Relaxed structures from a DFT study of CH adsorbed on Si-terminated PtSi(011) (axes b < a < c)

They can include metastable forms and reference structures, such as a clean host or a free molecule. Learned potentials proposed many of the starting structures, and made any amorphous part.

A slab (CHPt48Si48), relaxed in rev-vdW-DF2 with the first 48 atoms held:
98
Lattice="13.2958 0 0 -5.9615 11.8844 0 0 0 22.5" pbc="T T F"
Si 6.135 1.099 6
Si 12.101 1.52 6
Si 1.321 4.07 6
Si 7.286 4.491 6
Si -3.494 7.041 6
Si 2.472 7.462 6
Si 4.988 10.012 6
Si -2.342 10.433 6
Pt 3.877 0.831 6.859
Pt 8.06 2.352 6.859
Pt -0.938 3.802 6.859
Pt 3.245 5.323 6.859
Pt 7.544 6.773 6.859
Pt -1.569 8.294 6.859
Pt 2.729 9.744 6.859
Pt 6.912 11.265 6.859
Pt 10.164 0.376 7.21
Pt 1.167 1.826 7.21
Pt 5.35 3.347 7.21
Pt 9.648 4.797 7.21
Pt 0.535 6.318 7.21
Pt 4.834 7.768 7.21
Pt -4.279 9.289 7.21
Pt 0.019 10.739 7.21
Si 7.906 0.108 8.069
Si 10.422 2.658 8.069
Si 3.091 3.079 8.069
Si 5.607 5.629 8.069
Si -1.723 6.051 8.069
Si 0.793 8.601 8.069
Si 6.758 9.022 8.069
Si -4.021 11.572 8.069
Si 4.608 0.151 9.099
Si 7.124 2.701 9.099
Si -0.206 3.122 9.099
Si 2.31 5.672 9.099
Si 8.275 6.093 9.099
Si -2.505 8.643 9.099
Si 3.461 9.065 9.099
Si 5.977 11.615 9.099
Pt 0.567 0.984 9.958
Pt 4.866 2.433 9.958
Pt 9.049 3.955 9.958
Pt 0.051 5.405 9.958
Pt 4.234 6.926 9.958
Pt 8.533 8.376 9.958
Pt -0.58 9.897 9.958
Pt 3.719 11.347 9.958
Pt 2.132 3.412 10.24
Pt 6.383 4.985 10.233
Pt 5.813 9.371 10.235
Pt 6.945 0.453 10.261
Pt 11.179 1.974 10.269
Pt -2.679 6.415 10.27
Pt 1.55 7.911 10.261
Pt -3.271 10.875 10.26
Si 4.054 4.695 11.042
Si 8.948 1.633 11.107
Si -1.972 4.277 11.13
Si -0.687 7.588 11.12
Si 1.694 10.2 11.119
Si 7.784 10.551 11.118
Si 2.849 1.271 11.155
Si 6.481 7.249 11.213
Si 8.063 4.189 12.245
Si -0.423 1.252 12.29
Si 5.545 1.485 12.253
Si 0.716 4.616 12.285
Si 9.114 7.549 12.323
Si -1.622 10.131 12.307
Si 4.369 10.603 12.283
Si 3.29 7.162 12.409
Pt 5.709 3.801 12.666
Pt 1.575 2.422 13.049
Pt 0.887 6.939 13.023
Pt 5.19 8.486 12.997
Pt -3.946 9.871 13.048
Pt 10.55 0.995 13.068
Pt 9.976 5.396 13.066
Pt 0.386 11.277 13.085
Pt 7.85 1.858 13.18
Pt -1.24 3.413 13.21
Pt 3.007 4.911 13.159
Pt -1.841 7.829 13.186
Pt 2.415 9.344 13.203
Pt 6.701 10.883 13.212
Pt 3.586 0.435 13.315
Pt 7.119 6.366 13.356
Si 3.882 2.816 14.088
Si -1.008 5.697 14.141
Si 7.372 8.675 14.126
Si 1.287 0.194 14.171
Si 9.753 3.141 14.163
Si 0.125 9.038 14.181
Si 2.684 11.613 14.179
Si 5.235 5.207 14.509
C 4.096 4.093 15.415
H 3.596 4.191 16.383

A slab (CHPt48Si48), relaxed in rev-vdW-DF2 with the first 48 atoms held:
98
Lattice="13.2958 0 0 -5.9615 11.8844 0 0 0 22.5" pbc="T T F"
Si 6.135 1.099 6
Si 12.101 1.52 6
Si 1.321 4.07 6
Si 7.286 4.491 6
Si -3.494 7.041 6
Si 2.472 7.462 6
Si 4.988 10.012 6
Si -2.342 10.433 6
Pt 3.877 0.831 6.859
Pt 8.06 2.352 6.859
Pt -0.938 3.802 6.859
Pt 3.245 5.323 6.859
Pt 7.544 6.773 6.859
Pt -1.569 8.294 6.859
Pt 2.729 9.744 6.859
Pt 6.912 11.265 6.859
Pt 10.164 0.376 7.21
Pt 1.167 1.826 7.21
Pt 5.35 3.347 7.21
Pt 9.648 4.797 7.21
Pt 0.535 6.318 7.21
Pt 4.834 7.768 7.21
Pt -4.279 9.289 7.21
Pt 0.019 10.739 7.21
Si 7.906 0.108 8.069
Si 10.422 2.658 8.069
Si 3.091 3.079 8.069
Si 5.607 5.629 8.069
Si -1.723 6.051 8.069
Si 0.793 8.601 8.069
Si 6.758 9.022 8.069
Si -4.021 11.572 8.069
Si 4.608 0.151 9.099
Si 7.124 2.701 9.099
Si -0.206 3.122 9.099
Si 2.31 5.672 9.099
Si 8.275 6.093 9.099
Si -2.505 8.643 9.099
Si 3.461 9.065 9.099
Si 5.977 11.615 9.099
Pt 0.567 0.984 9.958
Pt 4.866 2.433 9.958
Pt 9.049 3.955 9.958
Pt 0.051 5.405 9.958
Pt 4.234 6.926 9.958
Pt 8.533 8.376 9.958
Pt -0.58 9.897 9.958
Pt 3.719 11.347 9.958
Pt -2.662 6.401 10.229
Pt 6.952 0.467 10.268
Pt 11.174 1.972 10.272
Pt 2.137 3.44 10.267
Pt 6.361 4.941 10.253
Pt 1.546 7.914 10.265
Pt 5.797 9.37 10.256
Pt -3.26 10.887 10.268
Si 2.846 1.303 11.133
Si 8.901 1.713 11.114
Si 4.121 4.624 11.113
Si 6.509 7.232 11.116
Si -0.694 7.583 11.115
Si 1.696 10.207 11.134
Si 7.806 10.548 11.092
Si -1.998 4.265 11.197
Si 4.424 10.473 12.234
Si -0.373 1.239 12.255
Si 5.52 1.649 12.268
Si 0.643 4.591 12.34
Si 3.209 7.177 12.295
Si 9.183 7.647 12.281
Si -1.55 10.168 12.287
Si 8.082 4.213 12.39
Pt 10.649 0.883 12.83
Pt 5.693 3.983 13.006
Pt 10.002 5.53 12.959
Pt 0.891 6.932 13.042
Pt 1.541 2.438 13.061
Pt 5.198 8.343 13.059
Pt -3.861 9.907 13.075
Pt 0.404 11.344 13.098
Pt 3.599 0.447 13.218
Pt 7.798 1.957 13.196
Pt 2.983 4.884 13.186
Pt 7.222 6.393 13.208
Pt -1.765 7.914 13.211
Pt 6.751 10.759 13.17
Pt -1.358 3.416 13.325
Pt 2.457 9.395 13.26
Si 3.833 2.748 14.149
Si -1.112 5.708 14.102
Si 2.671 11.739 14.126
Si 1.303 0.176 14.16
Si 4.938 6.099 14.175
Si 7.509 8.649 14.185
Si 0.165 9.101 14.175
Si 9.852 2.438 14.548
C 10.041 0.63 15.045
H 10.781 0.129 15.68

A slab (CHPt48Si48), relaxed in rev-vdW-DF2 with the first 48 atoms held:
98
Lattice="13.2958 0 0 -5.9615 11.8844 0 0 0 22.5" pbc="T T F"
Si 6.135 1.099 6
Si 12.101 1.52 6
Si 1.321 4.07 6
Si 7.286 4.491 6
Si -3.494 7.041 6
Si 2.472 7.462 6
Si 4.988 10.012 6
Si -2.342 10.433 6
Pt 3.877 0.831 6.859
Pt 8.06 2.352 6.859
Pt -0.938 3.802 6.859
Pt 3.245 5.323 6.859
Pt 7.544 6.773 6.859
Pt -1.569 8.294 6.859
Pt 2.729 9.744 6.859
Pt 6.912 11.265 6.859
Pt 10.164 0.376 7.21
Pt 1.167 1.826 7.21
Pt 5.35 3.347 7.21
Pt 9.648 4.797 7.21
Pt 0.535 6.318 7.21
Pt 4.834 7.768 7.21
Pt -4.279 9.289 7.21
Pt 0.019 10.739 7.21
Si 7.906 0.108 8.069
Si 10.422 2.658 8.069
Si 3.091 3.079 8.069
Si 5.607 5.629 8.069
Si -1.723 6.051 8.069
Si 0.793 8.601 8.069
Si 6.758 9.022 8.069
Si -4.021 11.572 8.069
Si 4.608 0.151 9.099
Si 7.124 2.701 9.099
Si -0.206 3.122 9.099
Si 2.31 5.672 9.099
Si 8.275 6.093 9.099
Si -2.505 8.643 9.099
Si 3.461 9.065 9.099
Si 5.977 11.615 9.099
Pt 0.567 0.984 9.958
Pt 4.866 2.433 9.958
Pt 9.049 3.955 9.958
Pt 0.051 5.405 9.958
Pt 4.234 6.926 9.958
Pt 8.533 8.376 9.958
Pt -0.58 9.897 9.958
Pt 3.719 11.347 9.958
Pt 5.819 9.372 10.228
Pt 6.944 0.457 10.257
Pt 11.183 1.973 10.267
Pt 2.137 3.438 10.269
Pt 6.361 4.944 10.27
Pt -2.677 6.411 10.267
Pt 1.547 7.912 10.253
Pt -3.269 10.885 10.265
Si 2.843 1.294 11.135
Si 8.953 1.635 11.091
Si -1.968 4.274 11.133
Si 4.086 4.684 11.111
Si -0.693 7.594 11.112
Si 1.695 10.202 11.116
Si 7.788 10.554 11.115
Si 6.483 7.237 11.197
Si 5.57 1.557 12.234
Si -0.404 1.255 12.287
Si 8.106 4.209 12.256
Si 0.704 4.619 12.268
Si 9.123 7.561 12.34
Si -1.606 10.148 12.295
Si 4.369 10.618 12.281
Si 3.268 7.183 12.39
Pt 5.829 3.853 12.824
Pt 0.879 6.954 13.007
Pt 5.189 8.502 12.959
Pt -3.924 9.901 13.043
Pt 10.582 0.994 13.075
Pt 1.55 2.429 13.098
Pt 10.022 5.408 13.06
Pt 0.384 11.313 13.06
Pt 7.897 1.845 13.169
Pt -1.216 3.418 13.219
Pt 2.982 4.926 13.194
Pt -1.832 7.854 13.186
Pt 2.408 9.364 13.209
Pt 6.717 10.885 13.211
Pt 3.603 0.479 13.261
Pt 7.123 6.385 13.326
Si 3.818 2.825 14.126
Si -0.984 5.72 14.15
Si 7.369 8.678 14.102
Si 1.312 0.187 14.175
Si 9.782 3.147 14.16
Si 0.124 9.069 14.174
Si 2.695 11.62 14.185
Si 5.037 5.408 14.544
C 5.226 3.6 15.043
H 5.971 3.1 15.673

A slab (CHPt48Si48), relaxed in rev-vdW-DF2 with the first 48 atoms held:
98
Lattice="13.2958 0 0 -5.9615 11.8844 0 0 0 22.5" pbc="T T F"
Si 6.135 1.099 6
Si 12.101 1.52 6
Si 1.321 4.07 6
Si 7.286 4.491 6
Si -3.494 7.041 6
Si 2.472 7.462 6
Si 4.988 10.012 6
Si -2.342 10.433 6
Pt 3.877 0.831 6.859
Pt 8.06 2.352 6.859
Pt -0.938 3.802 6.859
Pt 3.245 5.323 6.859
Pt 7.544 6.773 6.859
Pt -1.569 8.294 6.859
Pt 2.729 9.744 6.859
Pt 6.912 11.265 6.859
Pt 10.164 0.376 7.21
Pt 1.167 1.826 7.21
Pt 5.35 3.347 7.21
Pt 9.648 4.797 7.21
Pt 0.535 6.318 7.21
Pt 4.834 7.768 7.21
Pt -4.279 9.289 7.21
Pt 0.019 10.739 7.21
Si 7.906 0.108 8.069
Si 10.422 2.658 8.069
Si 3.091 3.079 8.069
Si 5.607 5.629 8.069
Si -1.723 6.051 8.069
Si 0.793 8.601 8.069
Si 6.758 9.022 8.069
Si -4.021 11.572 8.069
Si 4.608 0.151 9.099
Si 7.124 2.701 9.099
Si -0.206 3.122 9.099
Si 2.31 5.672 9.099
Si 8.275 6.093 9.099
Si -2.505 8.643 9.099
Si 3.461 9.065 9.099
Si 5.977 11.615 9.099
Pt 0.567 0.984 9.958
Pt 4.866 2.433 9.958
Pt 9.049 3.955 9.958
Pt 0.051 5.405 9.958
Pt 4.234 6.926 9.958
Pt 8.533 8.376 9.958
Pt -0.58 9.897 9.958
Pt 3.719 11.347 9.958
Pt -3.234 10.902 10.217
Pt 6.946 0.47 10.269
Pt 11.168 1.978 10.261
Pt 2.126 3.432 10.294
Pt 6.36 4.941 10.267
Pt -2.684 6.405 10.259
Pt 1.551 7.912 10.265
Pt 5.815 9.361 10.263
Si 7.783 10.593 11.042
Si 8.923 1.657 11.112
Si -1.969 4.269 11.129
Si 4.127 4.606 11.131
Si -0.676 7.564 11.104
Si 1.685 10.214 11.124
Si 2.831 1.305 11.152
Si 6.522 7.223 11.194
Si 4.301 10.544 12.248
Si -0.47 1.206 12.292
Si 5.505 1.658 12.287
Si 8.017 4.255 12.314
Si 0.741 4.538 12.314
Si 3.24 7.141 12.296
Si 9.216 7.527 12.291
Si -1.525 10.125 12.261
Pt -3.86 9.85 12.789
Pt 10.457 1.006 13.006
Pt 0.925 6.876 13.031
Pt 6.533 10.814 13.045
Pt 5.719 3.97 13.067
Pt 10.036 5.379 13.072
Pt 5.196 8.32 13.087
Pt 0.38 11.356 13.066
Pt 3.579 0.443 13.234
Pt 7.793 1.934 13.191
Pt 1.471 2.307 13.217
Pt -1.241 3.381 13.211
Pt 3.01 4.817 13.223
Pt -1.754 7.809 13.181
Pt 2.406 9.323 13.203
Pt 7.294 6.447 13.349
Si 4.953 6.107 14.149
Si 2.64 11.641 14.139
Si 3.819 2.697 14.194
Si 9.756 3.133 14.168
Si -0.969 5.665 14.168
Si 7.601 8.974 14.21
Si 0.145 9.058 14.168
Si -4.644 11.717 14.161
C 7.548 10.598 15.188
H 6.933 10.854 16.058

A slab (CHPt48Si48), relaxed in rev-vdW-DF2 with the first 48 atoms held:
98
Lattice="13.2958 0 0 -5.9615 11.8844 0 0 0 22.5" pbc="T T F"
Si 6.135 1.099 6
Si 12.101 1.52 6
Si 1.321 4.07 6
Si 7.286 4.491 6
Si -3.494 7.041 6
Si 2.472 7.462 6
Si 4.988 10.012 6
Si -2.342 10.433 6
Pt 3.877 0.831 6.859
Pt 8.06 2.352 6.859
Pt -0.938 3.802 6.859
Pt 3.245 5.323 6.859
Pt 7.544 6.773 6.859
Pt -1.569 8.294 6.859
Pt 2.729 9.744 6.859
Pt 6.912 11.265 6.859
Pt 10.164 0.376 7.21
Pt 1.167 1.826 7.21
Pt 5.35 3.347 7.21
Pt 9.648 4.797 7.21
Pt 0.535 6.318 7.21
Pt 4.834 7.768 7.21
Pt -4.279 9.289 7.21
Pt 0.019 10.739 7.21
Si 7.906 0.108 8.069
Si 10.422 2.658 8.069
Si 3.091 3.079 8.069
Si 5.607 5.629 8.069
Si -1.723 6.051 8.069
Si 0.793 8.601 8.069
Si 6.758 9.022 8.069
Si -4.021 11.572 8.069
Si 4.608 0.151 9.099
Si 7.124 2.701 9.099
Si -0.206 3.122 9.099
Si 2.31 5.672 9.099
Si 8.275 6.093 9.099
Si -2.505 8.643 9.099
Si 3.461 9.065 9.099
Si 5.977 11.615 9.099
Pt 0.567 0.984 9.958
Pt 4.866 2.433 9.958
Pt 9.049 3.955 9.958
Pt 0.051 5.405 9.958
Pt 4.234 6.926 9.958
Pt 8.533 8.376 9.958
Pt -0.58 9.897 9.958
Pt 3.719 11.347 9.958
Pt 6.947 0.46 10.271
Pt 11.156 1.967 10.294
Pt 2.138 3.445 10.267
Pt 6.364 4.934 10.277
Pt -2.675 6.41 10.263
Pt 1.545 7.92 10.254
Pt 5.808 9.379 10.252
Pt -3.259 10.882 10.262
Si 2.832 1.3 11.124
Si -1.97 4.271 11.125
Si 4.13 4.611 11.123
Si 6.524 7.239 11.115
Si -0.689 7.586 11.123
Si 1.731 10.209 11.145
Si 7.804 10.55 11.11
Si 8.921 1.651 11.18
Si 5.511 1.663 12.237
Si -0.446 1.216 12.294
Si 8.05 4.183 12.274
Si 0.725 4.614 12.285
Si 3.249 7.166 12.284
Si 9.221 7.583 12.295
Si -1.58 10.144 12.294
Si 4.411 10.541 12.257
Pt 1.537 2.428 13.048
Pt 0.928 6.924 13.01
Pt 5.245 8.35 13.03
Pt -3.894 9.893 13.036
Pt 0.375 11.372 13.05
Pt 10.524 0.931 13.127
Pt 5.712 3.944 13.065
Pt 10.037 5.396 13.055
Pt 3.573 0.444 13.208
Pt -1.219 3.393 13.202
Pt 3.023 4.874 13.203
Pt 7.266 6.356 13.188
Pt -1.774 7.853 13.217
Pt 2.468 9.349 13.246
Pt 6.712 10.795 13.191
Pt 7.834 1.971 13.292
Si 9.799 3.136 14.111
Si 4.974 6.118 14.143
Si 0.19 9.095 14.131
Si 1.292 0.167 14.157
Si 3.816 2.718 14.164
Si -0.98 5.704 14.176
Si 7.509 8.647 14.18
Si 2.916 11.47 14.428
C 7.313 0.485 14.706
H 6.688 0.705 15.574
